Relaxed crystal structures

NaCuIn2Te4 (I-4), relaxed in r2SCAN:
{"group": "I-4", "cell": {"a": 6.499, "c": 12.881}, "sites": [["Na", "2a", 0, 0, 0], ["Cu", "2c", 0, 0.5, 0.25], ["In", "2b", 0, 0, 0.5], ["In", "2d", 0, 0.5, 0.75], ["Te", "8g", 0.2752, 0.2456, 0.8637]]}

NaInSn2Sb4 (I-4), relaxed in r2SCAN:
{"group": "I-4", "cell": {"a": 6.686, "c": 13.082}, "sites": [["Na", "2a", 0, 0, 0], ["In", "2c", 0, 0.5, 0.25], ["Sn", "2b", 0, 0, 0.5], ["Sn", "2d", 0, 0.5, 0.75], ["Sb", "8g", 0.2537, 0.2571, 0.8748]]}

TlCuIn2Te4 (I-4), relaxed in r2SCAN:
{"group": "I-4", "cell": {"a": 6.725, "c": 12.904}, "sites": [["Tl", "2a", 0, 0, 0], ["Cu", "2c", 0, 0.5, 0.25], ["In", "2b", 0, 0, 0.5], ["In", "2d", 0, 0.5, 0.75], ["Te", "8g", 0.2903, 0.2628, 0.8555]]}

LuCu2InTe4 (I-4), relaxed in r2SCAN:
{"group": "I-4", "cell": {"a": 6.291, "c": 12.634}, "sites": [["Cu", "2a", 0, 0, 0], ["Cu", "2c", 0, 0.5, 0.25], ["In", "2b", 0, 0, 0.5], ["Lu", "2d", 0, 0.5, 0.75], ["Te", "8g", 0.2552, 0.2143, 0.877]]}

CuHgCdInTe4 (I-4), relaxed in r2SCAN:
{"group": "I-4", "cell": {"a": 6.373, "c": 12.901}, "sites": [["Cu", "2a", 0, 0, 0], ["In", "2b", 0, 0, 0.5], ["Cd", "2c", 0, 0.5, 0.25], ["Hg", "2d", 0, 0.5, 0.75], ["Te", "8g", 0.2347, 0.2333, 0.8832]]}

NaHg2InTe4 (I-4), relaxed in r2SCAN:
{"group": "I-4", "cell": {"a": 6.615, "c": 13.462}, "sites": [["Na", "2a", 0, 0, 0], ["In", "2c", 0, 0.5, 0.25], ["Hg", "2b", 0, 0, 0.5], ["Hg", "2d", 0, 0.5, 0.75], ["Te", "8g", 0.2621, 0.2559, 0.8703]]}

LiHg2InTe4 (I-4), relaxed in r2SCAN:
{"group": "I-4", "cell": {"a": 6.478, "c": 13.038}, "sites": [["Li", "2a", 0, 0, 0], ["In", "2c", 0, 0.5, 0.25], ["Hg", "2b", 0, 0, 0.5], ["Hg", "2d", 0, 0.5, 0.75], ["Te", "8g", 0.2455, 0.2403, 0.8778]]}

NaHgCdInTe4 (I-4), relaxed in r2SCAN:
{"group": "I-4", "cell": {"a": 6.625, "c": 13.389}, "sites": [["Na", "2a", 0, 0, 0], ["In", "2c", 0, 0.5, 0.25], ["Cd", "2b", 0, 0, 0.5], ["Hg", "2d", 0, 0.5, 0.75], ["Te", "8g", 0.2627, 0.2559, 0.8708]]}
